Relaxed structures from a DFT study of these cases:
- tricarbonyl(2,3-dimethylbutadiene)ruthenium adsorbed on a full inhibitor layer of butanal (bound by butanal → C4H7O* + ½ H2; 5.6 per nm²) on bare TiN(100)
- the reaction Ru(dmbd)(CO)3 → Ru(dmbd)(CO)2* + CO* (Ru(dmbd)(CO)3 = tricarbonyl(2,3-dimethylbutadiene)ruthenium) at a full inhibitor layer of butanal (bound by butanal → C4H7O* + ½ H2; 5.6 per nm²) on bare TiN(100)
- the reaction [C4H7O]* + Ru(dmbd)(CO)3 → [C4H7O]Ru(dmbd)(CO)2* + CO (Ru(dmbd)(CO)3 = tricarbonyl(2,3-dimethylbutadiene)ruthenium) at a full inhibitor layer of butanal (bound by butanal → C4H7O* + ½ H2; 5.6 per nm²) on bare TiN(100)
- the reaction Ru(dmbd)(CO)3 → Ru(CO)3* + dmbd* (Ru(dmbd)(CO)3 = tricarbonyl(2,3-dimethylbutadiene)ruthenium) at a full inhibitor layer of butanal (bound by butanal → C4H7O* + ½ H2; 5.6 per nm²) on bare TiN(100)
- tricarbonyl(2,3-dimethylbutadiene)ruthenium adsorbed on a full inhibitor layer of butanal (bound by butanal → C4H7O* + ½ H2; 5.6 per nm²), less one molecule per cell, on bare TiN(100)
- the reaction Ru(dmbd)(CO)3 → Ru(dmbd)(CO)2* + CO* (Ru(dmbd)(CO)3 = tricarbonyl(2,3-dimethylbutadiene)ruthenium) at a full inhibitor layer of butanal (bound by butanal → C4H7O* + ½ H2; 5.6 per nm²), less one molecule per cell, on bare TiN(100)
- the reaction [C4H7O]* + Ru(dmbd)(CO)3 → [C4H7O]Ru(dmbd)(CO)2* + CO (Ru(dmbd)(CO)3 = tricarbonyl(2,3-dimethylbutadiene)ruthenium) at a full inhibitor layer of butanal (bound by butanal → C4H7O* + ½ H2; 5.6 per nm²), less one molecule per cell, on bare TiN(100)
- the reaction Ru(dmbd)(CO)3 → Ru(CO)3* + dmbd* (Ru(dmbd)(CO)3 = tricarbonyl(2,3-dimethylbutadiene)ruthenium) at a full inhibitor layer of butanal (bound by butanal → C4H7O* + ½ H2; 5.6 per nm²), less one molecule per cell, on bare TiN(100)

They can include metastable forms and reference structures, such as a clean host or a free molecule. Learned potentials proposed many of the starting structures, and made any amorphous part.

A slab (C49H80N80O13RuTi80), relaxed in r2SCAN+rVV10 with the first 80 atoms held:
303
Lattice="13.3585 0 0 0 13.3585 0 0 0 32.5" pbc="T T F"
N 0 0 6
N 6.679 0 6
Ti 4.676 0.668 6
Ti 11.355 0.668 6
N 2.672 1.336 6
N 9.351 1.336 6
Ti 0.668 2.004 6
Ti 7.347 2.004 6
N 5.343 2.672 6
N 12.023 2.672 6
Ti 3.34 3.34 6
Ti 10.019 3.34 6
N 1.336 4.008 6
N 8.015 4.008 6
Ti 6.011 4.676 6
Ti 12.691 4.676 6
N 4.008 5.343 6
N 10.687 5.343 6
Ti 2.004 6.011 6
Ti 8.683 6.011 6
N 0 6.679 6
N 6.679 6.679 6
Ti 4.676 7.347 6
Ti 11.355 7.347 6
N 2.672 8.015 6
N 9.351 8.015 6
Ti 0.668 8.683 6
Ti 7.347 8.683 6
N 5.343 9.351 6
N 12.023 9.351 6
Ti 3.34 10.019 6
Ti 10.019 10.019 6
N 1.336 10.687 6
N 8.015 10.687 6
Ti 6.011 11.355 6
Ti 12.691 11.355 6
N 4.008 12.023 6
N 10.687 12.023 6
Ti 2.004 12.691 6
Ti 8.683 12.691 6
Ti 0 0 8.112
Ti 6.679 0 8.112
N 4.676 0.668 8.112
N 11.355 0.668 8.112
Ti 2.672 1.336 8.112
Ti 9.351 1.336 8.112
N 0.668 2.004 8.112
N 7.347 2.004 8.112
Ti 5.343 2.672 8.112
Ti 12.023 2.672 8.112
N 3.34 3.34 8.112
N 10.019 3.34 8.112
Ti 1.336 4.008 8.112
Ti 8.015 4.008 8.112
N 6.011 4.676 8.112
N 12.691 4.676 8.112
Ti 4.008 5.343 8.112
Ti 10.687 5.343 8.112
N 2.004 6.011 8.112
N 8.683 6.011 8.112
Ti 0 6.679 8.112
Ti 6.679 6.679 8.112
N 4.676 7.347 8.112
N 11.355 7.347 8.112
Ti 2.672 8.015 8.112
Ti 9.351 8.015 8.112
N 0.668 8.683 8.112
N 7.347 8.683 8.112
Ti 5.343 9.351 8.112
Ti 12.023 9.351 8.112
N 3.34 10.019 8.112
N 10.019 10.019 8.112
Ti 1.336 10.687 8.112
Ti 8.015 10.687 8.112
N 6.011 11.355 8.112
N 12.691 11.355 8.112
Ti 4.008 12.023 8.112
Ti 10.687 12.023 8.112
N 2.004 12.691 8.112
N 8.683 12.691 8.112
Ti 11.366 0.66 10.224
N 2.678 1.342 10.203
Ti 0.69 1.971 10.236
Ti 7.341 2.006 10.227
N 5.339 2.662 10.239
N 12.024 2.678 10.232
Ti 3.355 3.342 10.246
Ti 9.995 3.355 10.203
N 1.332 4.005 10.244
N 8.004 4.013 10.246
Ti 5.994 4.665 10.215
Ti 12.672 4.718 10.213
Ti 2.023 6.007 10.214
Ti 8.723 6.014 10.213
N 6.691 6.684 10.234
Ti 4.677 7.356 10.205
Ti 11.351 7.35 10.239
N 2.663 8.026 10.231
Ti 0.622 8.675 10.224
Ti 7.359 8.722 10.223
Ti 3.365 10.04 10.213
Ti 10.03 9.987 10.238
Ti 6.012 11.334 10.227
Ti 12.699 11.356 10.244
N 10.683 12.015 10.246
Ti 8.667 12.666 10.238
Ti 4.648 0.661 10.254
N 9.349 1.331 10.257
N 4.011 5.349 10.253
N 10.69 5.346 10.268
N 0.003 6.683 10.269
N 9.351 8.011 10.273
N 5.352 9.35 10.255
N 12.02 9.352 10.282
N 1.338 10.68 10.257
N 8.023 10.688 10.277
N 4.004 12.028 10.268
Ti 1.988 12.71 10.254
N 6.67 13.355 10.254
N 13.355 13.354 10.276
Ti 12.031 2.655 12.206
Ti 1.359 4.031 12.226
Ti 6.666 6.683 12.195
Ti 2.683 8.008 12.201
N 3.352 10.003 12.244
Ti 10.694 12.044 12.228
N 4.686 0.66 12.327
N 11.342 0.676 12.35
Ti 2.644 1.336 12.319
Ti 9.335 1.36 12.295
N 0.635 2.035 12.319
N 7.333 1.985 12.291
Ti 5.335 2.693 12.291
N 10.017 3.33 12.271
N 3.336 3.379 12.336
N 6.01 4.698 12.304
N 12.709 4.657 12.29
N 2.037 6.014 12.294
N 8.67 5.994 12.269
N 11.354 7.328 12.31
N 4.682 7.366 12.274
N 0.675 8.682 12.331
N 7.347 8.671 12.302
N 10.026 10.019 12.304
Ti 1.338 10.693 12.302
N 6.005 11.347 12.308
N 1.976 12.675 12.294
Ti 6.658 13.348 12.285
Ti 7.996 4.022 12.403
N 12.689 11.355 12.354
Ti 4.015 12.015 12.444
N 8.688 12.701 12.356
Ti 10.7 5.298 12.539
Ti 0.005 6.687 12.491
Ti 9.343 7.973 12.546
Ti 8.038 10.684 12.548
Ti 13.343 0.011 12.568
Ti 4.022 5.372 12.566
Ti 5.343 9.345 12.562
Ti 12.006 9.342 12.596
O 8.011 3.908 14.294
O 0.225 6.504 14.336
O 3.698 11.899 14.32
O 13.352 0.111 14.406
H 8.365 1.207 14.423
C 2.587 1.285 14.424
O 10.808 5.128 14.363
O 4.244 5.549 14.39
O 9.144 7.809 14.358
O 11.864 9.24 14.409
O 5.304 9.311 14.387
O 8.132 10.721 14.389
O 5.346 2.759 14.484
H 3.003 9.378 14.625
O 6.355 13.168 14.618
H 0.121 4.514 14.828
C 2.576 11.414 14.835
C 2.257 10.103 14.933
C 9.035 1.858 14.986
H 6.134 5.04 15.019
C 8.784 3.188 15.056
C 0.59 5.47 15.09
H 7.29 8.251 15.098
H 11.703 11.677 15.221
H 1.885 12.153 15.245
C 8.248 7.795 15.348
H 0.694 8.732 15.291
C 5.138 5.328 15.358
H 8.571 12.43 15.414
C 5.671 0.123 15.508
C 8.305 11.381 15.529
O 2.594 1.227 15.579
C 5.179 2.367 15.575
C 11.091 5.437 15.619
C 11.309 9.171 15.617
C 5.274 9.729 15.653
H 10.396 9.758 15.734
C 13.005 13.224 15.663
H 9.283 3.761 15.835
H 11.142 6.508 15.804
C 1.139 9.602 15.774
H 5.517 10.781 15.789
H 10.006 0.177 15.866
H 10.97 1.596 15.893
H 0.356 10.356 15.86
C 9.939 1.251 16.022
C 12.134 12.277 16.021
C 1.41 5.549 16.143
H 11.336 3.488 16.343
H 0.13 0.517 16.394
H 1.847 6.516 16.381
H 4.722 7.892 16.458
H 12.684 7.859 16.503
C 11.323 4.544 16.594
C 8.513 7.325 16.576
C 11.799 8.468 16.649
C 4.814 5.366 16.656
H 9.479 6.874 16.743
C 4.949 8.932 16.677
C 8.111 10.838 16.738
Ru 4.682 1.022 16.785
H 6.939 3.418 16.767
H 2.619 3.885 16.798
H 7.833 9.794 16.765
H 0.887 3.656 16.943
H 7.599 5.039 16.884
H 3.811 5.687 16.899
C 1.684 4.399 17.06
H 2.508 8.557 17.084
C 1.645 9.216 17.162
C 9.474 1.543 17.447
C 7.006 4.293 17.413
C 11.663 11.989 17.403
H 6.638 6.965 17.517
H 11.699 10.908 17.547
H 10.597 12.237 17.467
H 8.433 1.241 17.568
H 3.049 12.172 17.552
H 9.521 2.612 17.657
H 0.875 8.708 17.74
H 1.961 10.101 17.722
C 5.622 4.801 17.774
C 7.589 7.442 17.751
H 7.328 8.489 17.923
H 8.436 12.617 17.862
C 11.61 4.926 18.017
H 12.387 5.699 18.037
C 11.141 8.448 17.988
H 10.279 9.119 17.969
C 8.053 11.606 18.014
C 3.878 12.747 17.954
H 1.516 0.66 18.143
C 4.859 9.397 18.104
H 10.083 1.024 18.192
H 5.039 3.955 18.153
H 10.731 7.452 18.171
H 4.09 10.168 18.188
H 4.738 12.154 18.239
H 7.553 3.995 18.31
H 6.99 11.729 18.267
H 12.423 0.398 18.434
H 5.794 9.882 18.41
C 5.912 1.114 18.479
H 6.646 1.91 18.543
H 12.86 3.199 18.462
C 1.775 4.871 18.513
H 10.725 5.389 18.472
H 0.1 12.329 18.549
C 12.42 12.667 18.529
H 5.675 5.501 18.616
H 6.34 0.135 18.674
C 3.563 0.559 18.721
H 2.698 5.43 18.685
H 0.944 5.532 18.764
H 3.581 7.803 18.835
C 12.023 3.749 18.896
H 8.546 5.88 18.933
C 2.135 0.901 19.007
C 4.611 1.436 19.05
H 11.199 3.046 19.019
C 8.157 6.891 19.056
H 5.296 7.526 19.125
C 4.522 8.292 19.098
H 12.535 9.737 19.091
H 9.808 10.897 19.102
H 1.751 4.039 19.217
C 12.046 8.765 19.181
C 8.726 10.961 19.224
H 1.99 1.95 19.257
H 12.831 8.011 19.286
H 8.971 7.515 19.429
H 8.35 9.948 19.388
H 11.97 12.422 19.494
H 3.629 3.268 19.73
H 1.764 0.294 19.838
H 7.39 6.861 19.834
H 12.324 4.088 19.889
C 4.425 2.579 20.006
H 5.346 3.149 20.114
H 4.414 8.696 20.107
H 11.464 8.762 20.106
H 8.524 11.541 20.127
H 4.173 2.171 20.991

A slab (C49H80N80O13RuTi80), relaxed in r2SCAN+rVV10 with the first 80 atoms held:
303
Lattice="13.3585 0 0 0 13.3585 0 0 0 32.5" pbc="T T F"
N 0 0 6
N 6.679 0 6
Ti 4.676 0.668 6
Ti 11.355 0.668 6
N 2.672 1.336 6
N 9.351 1.336 6
Ti 0.668 2.004 6
Ti 7.347 2.004 6
N 5.343 2.672 6
N 12.023 2.672 6
Ti 3.34 3.34 6
Ti 10.019 3.34 6
N 1.336 4.008 6
N 8.015 4.008 6
Ti 6.011 4.676 6
Ti 12.691 4.676 6
N 4.008 5.343 6
N 10.687 5.343 6
Ti 2.004 6.011 6
Ti 8.683 6.011 6
N 0 6.679 6
N 6.679 6.679 6
Ti 4.676 7.347 6
Ti 11.355 7.347 6
N 2.672 8.015 6
N 9.351 8.015 6
Ti 0.668 8.683 6
Ti 7.347 8.683 6
N 5.343 9.351 6
N 12.023 9.351 6
Ti 3.34 10.019 6
Ti 10.019 10.019 6
N 1.336 10.687 6
N 8.015 10.687 6
Ti 6.011 11.355 6
Ti 12.691 11.355 6
N 4.008 12.023 6
N 10.687 12.023 6
Ti 2.004 12.691 6
Ti 8.683 12.691 6
Ti 0 0 8.112
Ti 6.679 0 8.112
N 4.676 0.668 8.112
N 11.355 0.668 8.112
Ti 2.672 1.336 8.112
Ti 9.351 1.336 8.112
N 0.668 2.004 8.112
N 7.347 2.004 8.112
Ti 5.343 2.672 8.112
Ti 12.023 2.672 8.112
N 3.34 3.34 8.112
N 10.019 3.34 8.112
Ti 1.336 4.008 8.112
Ti 8.015 4.008 8.112
N 6.011 4.676 8.112
N 12.691 4.676 8.112
Ti 4.008 5.343 8.112
Ti 10.687 5.343 8.112
N 2.004 6.011 8.112
N 8.683 6.011 8.112
Ti 0 6.679 8.112
Ti 6.679 6.679 8.112
N 4.676 7.347 8.112
N 11.355 7.347 8.112
Ti 2.672 8.015 8.112
Ti 9.351 8.015 8.112
N 0.668 8.683 8.112
N 7.347 8.683 8.112
Ti 5.343 9.351 8.112
Ti 12.023 9.351 8.112
N 3.34 10.019 8.112
N 10.019 10.019 8.112
Ti 1.336 10.687 8.112
Ti 8.015 10.687 8.112
N 6.011 11.355 8.112
N 12.691 11.355 8.112
Ti 4.008 12.023 8.112
Ti 10.687 12.023 8.112
N 2.004 12.691 8.112
N 8.683 12.691 8.112
Ti 11.363 0.666 10.222
N 2.677 1.343 10.215
Ti 7.348 2.001 10.228
N 5.337 2.658 10.246
N 12.027 2.68 10.233
Ti 9.994 3.352 10.211
Ti 5.998 4.654 10.218
Ti 12.682 4.714 10.221
Ti 2.024 5.992 10.219
Ti 8.72 6.016 10.213
N 6.691 6.679 10.23
Ti 4.677 7.352 10.201
Ti 11.346 7.362 10.23
N 2.662 8.021 10.229
Ti 0.621 8.675 10.221
Ti 7.36 8.718 10.211
N 5.353 9.345 10.246
Ti 3.367 10.038 10.203
Ti 10.027 9.992 10.231
Ti 6.007 11.333 10.217
Ti 12.697 11.358 10.241
N 10.682 12.018 10.242
Ti 8.67 12.676 10.234
N 6.67 13.354 10.249
N 13.357 -0.001 10.275
Ti 4.648 0.659 10.265
N 9.35 1.332 10.258
Ti 0.697 1.986 10.25
Ti 3.341 3.34 10.265
N 1.333 4.005 10.263
N 8.006 4.012 10.256
N 4.013 5.343 10.262
N 10.69 5.351 10.265
N 0.002 6.684 10.266
N 9.349 8.014 10.269
N 12.019 9.358 10.28
N 1.337 10.681 10.251
N 8.021 10.69 10.265
N 4.003 12.026 10.268
Ti 1.99 12.712 10.262
Ti 12.035 2.662 12.204
Ti 6.675 6.678 12.189
Ti 2.686 8.01 12.2
N 3.355 9.993 12.216
Ti 10.687 12.042 12.221
N 4.689 0.642 12.34
N 11.342 0.68 12.341
Ti 2.646 1.304 12.338
Ti 9.337 1.347 12.333
N 0.641 2.028 12.35
N 7.339 1.974 12.295
Ti 5.336 2.682 12.298
N 10.038 3.347 12.27
Ti 1.373 4.045 12.316
N 6.026 4.684 12.317
N 12.681 4.662 12.255
N 2.04 6.028 12.3
N 8.664 6.005 12.29
N 4.685 7.362 12.266
N 11.352 7.359 12.301
N 0.669 8.68 12.337
N 7.343 8.669 12.278
N 10.018 10.033 12.306
Ti 1.334 10.685 12.274
N 6.001 11.335 12.284
N 1.976 12.653 12.309
N 8.692 12.698 12.343
Ti 6.668 13.346 12.28
N 3.34 3.368 12.358
Ti 7.998 4.016 12.409
Ti 13.347 6.71 12.442
N 12.687 11.363 12.354
Ti 10.687 5.333 12.52
Ti 4.044 5.369 12.538
Ti 9.339 8.01 12.545
Ti 8.011 10.685 12.512
Ti 4.018 11.98 12.459
Ti 13.333 0.014 12.551
Ti 5.366 9.32 12.553
Ti 12.002 9.357 12.605
O 8.103 3.713 14.315
O 0.092 6.378 14.306
O 3.727 11.697 14.316
O 13.298 0.081 14.428
C 2.69 0.971 14.428
O 10.743 5.318 14.354
O 4.314 5.538 14.372
O 9.132 7.968 14.362
O 5.404 9.241 14.37
O 11.895 9.347 14.432
O 8.021 10.733 14.362
O 5.336 2.689 14.511
H 3.179 9.112 14.457
O 6.479 13.043 14.54
C 9.081 2.957 14.734
C 0.33 5.147 14.737
H 12.829 4.482 14.76
H 8.237 0.998 14.905
C 9.133 1.605 14.912
C 2.444 9.769 14.913
C 2.691 11.099 14.901
H 10 3.499 14.954
H 6.213 5.048 14.978
H 0.633 8.69 15.004
H 2.362 5.398 15.139
H 7.32 7.277 15.072
H 9.648 11.679 15.148
C 1.532 4.708 15.151
H 11.254 1.554 15.276
C 5.208 5.286 15.329
H 12.938 11.608 15.264
C 8.28 7.719 15.358
C 8.684 11.22 15.395
O 2.81 0.683 15.538
H 1.029 2.662 15.529
H 2.035 11.762 15.47
C 13.173 12.652 15.486
C 5.82 13.336 15.454
H 10.464 0.048 15.609
C 5.225 2.232 15.581
C 10.848 5.722 15.616
C 5.331 9.623 15.644
C 10.334 1.127 15.694
H 2.732 3.084 15.733
C 1.371 9.102 15.692
C 11.598 9.529 15.715
H 10.554 6.751 15.783
H 5.513 10.685 15.803
C 1.713 3.434 15.9
H 11.061 10.452 15.933
H 2.595 7.34 15.966
H 0.849 9.834 16.309
H 11.627 3.936 16.405
H 4.792 7.758 16.381
H 12.456 7.78 16.46
C 1.89 7.944 16.542
H 7.169 3.492 16.598
C 11.31 4.955 16.616
C 4.897 5.235 16.629
C 8.567 7.983 16.638
C 4.973 8.797 16.633
C 11.94 8.701 16.709
C 8.258 11.19 16.665
Ru 4.876 0.828 16.783
H 7.75 5.138 16.765
H 1.076 7.286 16.845
H 9.519 8.46 16.836
C 13.354 13.049 16.756
H 3.873 5.462 16.916
H 7.305 10.711 16.87
H 0.233 0.735 16.951
C 10.212 1.532 17.161
H 10.177 2.619 17.241
C 7.207 4.342 17.279
C 1.507 3.605 17.408
H 6.802 7.15 17.442
H 2.4 8.295 17.436
H 12.885 11.149 17.537
H 9.283 1.157 17.592
H 0.468 3.855 17.63
H 10.086 11.809 17.572
C 5.809 4.761 17.709
H 3.452 11.906 17.696
H 11.048 1.164 17.758
H 2.133 4.408 17.803
C 7.663 7.721 17.787
C 9.022 11.734 17.827
H 1.761 2.685 17.94
C 13.332 12.078 17.892
C 11.533 5.461 18.003
C 4.708 9.232 18.045
C 4.293 12.517 18.009
H 8.708 12.759 18.042
H 7.798 4.046 18.149
H 12.596 5.715 18.129
H 10.984 6.394 18.134
C 11.677 8.997 18.149
H 3.776 9.81 18.069
H 5.318 3.895 18.16
H 7.266 8.675 18.151
H 1.003 11.811 18.174
H 5.203 11.958 18.191
C 6.274 0.972 18.327
H 6.987 1.79 18.304
H 11.298 10.018 18.253
H 5.482 9.927 18.388
H 6.75 0.002 18.467
H 1.896 0.394 18.549
H 5.866 5.503 18.516
H 10.878 8.351 18.532
H 8.792 6.075 18.654
H 3.868 7.34 18.707
H 0.375 9.428 18.743
C 4.006 0.293 18.843
C 5.028 1.235 19.043
H 11.723 3.545 19.011
H 10.093 4.208 19.049
C 8.336 7.014 18.964
H 13.242 7.76 19.007
C 12.899 8.796 19.048
H 9.117 9.883 18.972
H 11.544 12.714 18.955
C 11.151 4.472 19.102
C 4.577 8.095 19.055
C 8.825 10.924 19.105
C 12.608 12.565 19.144
H 5.528 7.595 19.229
C 2.617 0.505 19.359
H 9.119 7.635 19.406
H 7.772 10.933 19.402
H 13.014 0.161 19.49
H 2.473 1.477 19.823
H 4.016 3.035 19.752
H 7.615 6.797 19.756
H 9.407 11.34 19.931
C 4.866 2.393 19.987
H 5.763 3.008 20.004
H 4.219 8.474 20.014
H 12.709 11.843 19.957
H 11.348 4.893 20.09
H 12.655 9.027 20.087
H 2.38 13.089 20.095
H 4.711 2.006 20.999

A slab (C40H70N80O10Ti80), relaxed in r2SCAN+rVV10 with the first 80 atoms held:
280
Lattice="13.3585 0 0 0 13.3585 0 0 0 27.5" pbc="T T F"
N 0 0 6
N 6.679 0 6
Ti 4.676 0.668 6
Ti 11.355 0.668 6
N 2.672 1.336 6
N 9.351 1.336 6
Ti 0.668 2.004 6
Ti 7.347 2.004 6
N 5.343 2.672 6
N 12.023 2.672 6
Ti 3.34 3.34 6
Ti 10.019 3.34 6
N 1.336 4.008 6
N 8.015 4.008 6
Ti 6.011 4.676 6
Ti 12.691 4.676 6
N 4.008 5.343 6
N 10.687 5.343 6
Ti 2.004 6.011 6
Ti 8.683 6.011 6
N 0 6.679 6
N 6.679 6.679 6
Ti 4.676 7.347 6
Ti 11.355 7.347 6
N 2.672 8.015 6
N 9.351 8.015 6
Ti 0.668 8.683 6
Ti 7.347 8.683 6
N 5.343 9.351 6
N 12.023 9.351 6
Ti 3.34 10.019 6
Ti 10.019 10.019 6
N 1.336 10.687 6
N 8.015 10.687 6
Ti 6.011 11.355 6
Ti 12.691 11.355 6
N 4.008 12.023 6
N 10.687 12.023 6
Ti 2.004 12.691 6
Ti 8.683 12.691 6
Ti 0 0 8.112
Ti 6.679 0 8.112
N 4.676 0.668 8.112
N 11.355 0.668 8.112
Ti 2.672 1.336 8.112
Ti 9.351 1.336 8.112
N 0.668 2.004 8.112
N 7.347 2.004 8.112
Ti 5.343 2.672 8.112
Ti 12.023 2.672 8.112
N 3.34 3.34 8.112
N 10.019 3.34 8.112
Ti 1.336 4.008 8.112
Ti 8.015 4.008 8.112
N 6.011 4.676 8.112
N 12.691 4.676 8.112
Ti 4.008 5.343 8.112
Ti 10.687 5.343 8.112
N 2.004 6.011 8.112
N 8.683 6.011 8.112
Ti 0 6.679 8.112
Ti 6.679 6.679 8.112
N 4.676 7.347 8.112
N 11.355 7.347 8.112
Ti 2.672 8.015 8.112
Ti 9.351 8.015 8.112
N 0.668 8.683 8.112
N 7.347 8.683 8.112
Ti 5.343 9.351 8.112
Ti 12.023 9.351 8.112
N 3.34 10.019 8.112
N 10.019 10.019 8.112
Ti 1.336 10.687 8.112
Ti 8.015 10.687 8.112
N 6.011 11.355 8.112
N 12.691 11.355 8.112
Ti 4.008 12.023 8.112
Ti 10.687 12.023 8.112
N 2.004 12.691 8.112
N 8.683 12.691 8.112
Ti 4.659 0.634 10.221
Ti 11.358 0.663 10.226
N 2.673 1.34 10.242
Ti 0.671 1.989 10.228
Ti 7.369 2.013 10.207
N 5.339 2.66 10.231
N 12.022 2.678 10.233
Ti 3.335 3.373 10.228
Ti 10.001 3.354 10.219
N 1.329 4.003 10.247
Ti 6.007 4.67 10.211
Ti 12.69 4.71 10.224
Ti 2.016 5.992 10.221
Ti 8.715 6.013 10.216
N 6.691 6.686 10.236
Ti 4.675 7.348 10.205
Ti 11.354 7.354 10.234
N 2.664 8.023 10.237
Ti 0.628 8.679 10.232
Ti 7.358 8.719 10.216
Ti 3.369 10.049 10.215
Ti 10.03 9.993 10.231
Ti 6.003 11.327 10.217
Ti 12.696 11.358 10.245
N 10.683 12.016 10.242
Ti 1.979 12.684 10.236
Ti 8.674 12.671 10.234
N 6.675 13.354 10.241
N 9.355 1.331 10.261
N 8.009 4.016 10.253
N 4.014 5.347 10.256
N 10.69 5.35 10.265
N 0.005 6.685 10.276
N 9.352 8.013 10.268
N 5.349 9.344 10.251
N 12.022 9.354 10.281
N 1.337 10.676 10.257
N 8.02 10.69 10.268
N 4.004 12.026 10.271
N 13.353 13.357 10.267
Ti 6.674 0 12.219
Ti 2.659 1.323 12.233
Ti 5.334 2.668 12.211
Ti 12.03 2.656 12.206
N 12.676 4.657 12.247
Ti 6.671 6.681 12.207
Ti 2.685 8.003 12.209
N 3.349 10.006 12.239
Ti 10.687 12.043 12.223
N 11.338 0.679 12.342
Ti 9.331 1.354 12.338
N 0.666 2.012 12.346
N 7.325 1.975 12.291
N 10.033 3.346 12.289
Ti 1.375 4.02 12.315
N 6.022 4.67 12.306
N 2.045 6.018 12.291
N 8.666 6.003 12.285
N 11.365 7.349 12.305
N 4.68 7.351 12.291
N 7.34 8.678 12.268
N 10.018 10.027 12.306
Ti 1.337 10.685 12.288
N 5.999 11.365 12.316
N 12.69 11.363 12.348
N 1.985 12.701 12.307
N 4.674 0.668 12.368
N 3.349 3.331 12.357
Ti 7.987 4.016 12.403
N 0.677 8.673 12.362
N 8.679 12.701 12.354
Ti 10.685 5.334 12.529
Ti 4.046 5.359 12.525
Ti 0.006 6.688 12.47
Ti 9.346 8.016 12.512
Ti 5.352 9.332 12.533
Ti 8.01 10.685 12.536
Ti 4.012 12.02 12.501
Ti 13.346 0.014 12.569
Ti 12.009 9.348 12.591
O 7.985 3.716 14.334
O 0.179 6.241 14.333
O 9.096 7.906 14.33
O 3.67 11.83 14.341
O 13.268 0.035 14.418
O 10.744 5.333 14.366
O 4.281 5.377 14.367
O 5.387 9.277 14.352
O 11.868 9.339 14.412
O 8.022 10.739 14.377
H 3.129 9.264 14.53
H 12.762 4.392 14.707
C 0.326 4.967 14.655
H 7.777 6.371 14.722
C 8.982 2.985 14.757
H 9.897 3.546 14.95
H 5.68 3.979 14.935
C 1.498 4.329 14.902
H 2.401 4.922 14.94
C 2.628 11.249 14.941
H 8.156 1.029 14.996
C 9.057 1.639 14.969
C 2.387 9.916 14.979
C 8.273 7.254 15.15
H 0.599 8.785 15.116
H 0.704 2.342 15.166
H 2.456 2.445 15.212
H 9.068 12.297 15.166
H 11.178 1.648 15.292
C 4.876 4.623 15.299
H 12.83 11.601 15.306
C 8.431 11.448 15.422
C 1.536 2.959 15.521
C 5.411 9.891 15.531
H 5.71 10.934 15.497
H 1.982 11.935 15.491
C 13.09 12.643 15.503
C 10.925 5.763 15.615
C 11.372 9.574 15.625
H 10.452 0.134 15.702
H 10.675 10.412 15.688
C 10.281 1.211 15.751
H 10.691 6.813 15.767
C 1.331 9.24 15.785
H 2.474 7.419 16.068
H 11.641 3.956 16.405
C 8.116 7.545 16.445
H 0.787 9.971 16.388
H 5.973 2.208 16.519
C 4.548 4.674 16.595
C 11.395 4.994 16.609
H 12.364 8.018 16.594
H 4.738 8.261 16.645
C 1.888 8.122 16.668
C 11.689 8.86 16.712
C 5.027 9.309 16.671
C 8.114 11.195 16.699
H 7.122 3.518 16.778
H 6.717 5.997 16.781
H 8.667 8.392 16.845
C 13.255 13.085 16.757
H 0.159 0.769 16.911
H 3.778 5.385 16.89
H 7.482 10.341 16.916
C 1.503 3.049 17.05
H 1.074 7.556 17.126
C 10.194 1.668 17.206
H 10.079 2.751 17.248
C 6.314 2.952 17.244
H 0.518 3.38 17.387
H 2.234 3.773 17.408
C 7.319 6.693 17.368
H 1.726 2.087 17.517
H 2.528 8.507 17.463
H 12.807 11.215 17.625
H 9.328 1.237 17.708
C 5.178 3.866 17.681
H 9.613 12.345 17.691
H 11.09 1.395 17.767
H 8.865 5.238 17.779
C 8.567 12.056 17.839
H 8.002 12.997 17.84
H 6.616 7.306 17.939
C 4.849 10.07 17.944
H 5.394 11.018 17.885
C 13.212 12.178 17.941
C 11.723 5.514 17.971
H 12.789 5.788 17.999
H 3.789 10.35 18.04
H 6.726 2.416 18.101
H 11.169 6.438 18.149
C 11.176 9.161 18.083
H 10.772 10.177 18.104
H 4.402 3.272 18.182
C 8.209 5.909 18.336
H 10.331 8.501 18.326
H 0.884 11.979 18.272
H 5.543 4.553 18.455
H 12.017 3.595 18.944
H 8.843 6.578 18.925
H 11.364 12.802 18.906
H 7.617 5.313 19.034
H 13.113 9.609 18.983
C 11.461 4.523 19.102
C 12.426 12.712 19.136
H 10.404 4.264 19.171
H 12.581 7.948 19.206
H 4.717 8.342 19.245
C 12.238 8.984 19.169
H 6.318 9.079 19.214
C 5.249 9.296 19.198
H 8.904 10.436 19.249
C 8.396 11.401 19.204
H 12.786 0.342 19.433
H 7.341 11.228 19.421
H 8.801 12.034 19.996
H 12.529 12.047 19.996
H 11.773 4.938 20.062
H 5.007 9.858 20.103
H 11.839 9.24 20.152
